Relaxed structures: Im-3m W(110) on Fd-3m Si(110)

6 cells of W(110) on 2 of Si(110), with [1-1-1] along [001]; the film is strained by −0.7% and −0.7% in the plane and +0.7% along its normal. The learned potential PET-MAD placed the film on the substrate, for up to three pairs of terminations. DFT then relaxed up to 6 Å on each side of the interface, with the rest of the substrate held and the rest of the film rigid, and the same atoms of each slab alone.

The interface (H4Si48W36), relaxed in r2SCAN+rVV10:
88
Lattice="0 5.431 0 -7.6806 0 0 0 0 50.4" pbc="T T F"
H -7.673 2.223 7.411
H -3.832 2.223 7.411
H -5.749 4.58 7.411
H -1.909 4.58 7.411
Si -5.753 0.02 8.626
Si -1.913 0.02 8.626
Si -7.672 1.355 8.627
Si -3.832 1.355 8.627
Si -7.675 2.723 10.527
Si -3.835 2.723 10.527
Si -5.754 4.077 10.525
Si -1.914 4.077 10.525
Si -5.758 0.004 12.441
Si -1.918 0.004 12.441
Si -7.677 1.359 12.439
Si -3.836 1.359 12.439
Si -3.84 2.716 14.354
Si 0 2.716 14.354
Si -5.76 4.073 14.354
Si -1.92 4.073 14.354
Si -5.76 0 16.274
Si -1.92 0 16.274
Si -3.84 1.358 16.274
Si 0 1.358 16.274
Si -3.84 2.716 18.194
Si 0 2.716 18.194
Si -5.76 4.073 18.194
Si -1.92 4.073 18.194
Si -5.76 0 20.114
Si -1.92 0 20.114
Si -3.84 1.358 20.114
Si 0 1.358 20.114
Si -3.84 2.716 22.034
Si 0 2.716 22.034
Si -5.76 4.073 22.034
Si -1.92 4.073 22.034
Si -5.76 0 23.955
Si -1.92 0 23.955
Si -3.84 1.358 23.955
Si 0 1.358 23.955
Si -0.009 2.722 25.847
Si -1.911 4.065 25.847
Si -3.831 2.725 25.887
Si -5.769 4.062 25.887
Si -5.778 0.033 27.773
Si -3.823 1.321 27.772
Si -0.011 1.387 27.756
Si -1.909 5.398 27.756
Si -0.26 2.513 29.805
Si -1.662 4.27 29.805
Si -3.841 1.89 30.028
Si -5.761 4.891 30.027
W -2.211 2.535 31.837
W -7.391 4.246 31.837
W -7.328 1.494 31.91
W -4.801 3.391 31.883
W -2.274 5.287 31.911
W -4.801 0.675 31.956
W -0.96 0.675 34.121
W -6.083 2.482 34.137
W -0.961 3.391 34.117
W -3.519 4.299 34.137
W -3.514 1.601 34.153
W -6.087 5.18 34.153
W -4.801 0.675 36.387
W -7.361 1.578 36.377
W -2.237 2.486 36.378
W -4.801 3.39 36.382
W -7.365 4.295 36.377
W -2.241 5.202 36.377
W -0.96 0.675 38.628
W -3.521 1.58 38.628
W -6.081 2.486 38.628
W -0.96 3.391 38.628
W -3.521 4.296 38.628
W -6.081 5.201 38.628
W -4.797 0.676 40.866
W -7.357 1.581 40.866
W -2.237 2.487 40.866
W -4.797 3.392 40.866
W -7.357 4.297 40.866
W -2.237 5.202 40.866
W -0.954 0.676 43.033
W -3.514 1.581 43.033
W -6.075 2.487 43.033
W -0.954 3.392 43.033
W -3.514 4.297 43.033
W -6.075 5.202 43.033

The strained slab of Im-3m W(110) alone (W36), relaxed in r2SCAN+rVV10:
36
Lattice="0 5.431 0 -7.6806 0 0 0 0 25.6" pbc="T T F"
W -4.801 0.673 7.234
W -7.362 1.578 7.233
W -2.241 2.483 7.233
W -4.802 3.389 7.234
W -7.362 4.294 7.234
W -2.241 5.199 7.233
W -0.962 0.672 9.414
W -3.522 1.577 9.414
W -6.082 2.483 9.414
W -0.962 3.388 9.414
W -3.522 4.293 9.414
W -6.082 5.198 9.414
W -4.803 0.672 11.68
W -7.363 1.577 11.68
W -2.243 2.483 11.68
W -4.803 3.388 11.68
W -7.363 4.293 11.68
W -2.243 5.198 11.68
W -0.963 0.672 13.926
W -3.523 1.577 13.926
W -6.083 2.483 13.926
W -0.963 3.388 13.926
W -3.523 4.293 13.926
W -6.083 5.198 13.926
W -4.8 0.673 16.165
W -7.36 1.579 16.165
W -2.239 2.484 16.165
W -4.8 3.389 16.165
W -7.36 4.294 16.165
W -2.239 5.199 16.165
W -0.957 0.673 18.332
W -3.517 1.579 18.332
W -6.077 2.484 18.332
W -0.957 3.389 18.332
W -3.517 4.294 18.332
W -6.077 5.199 18.332
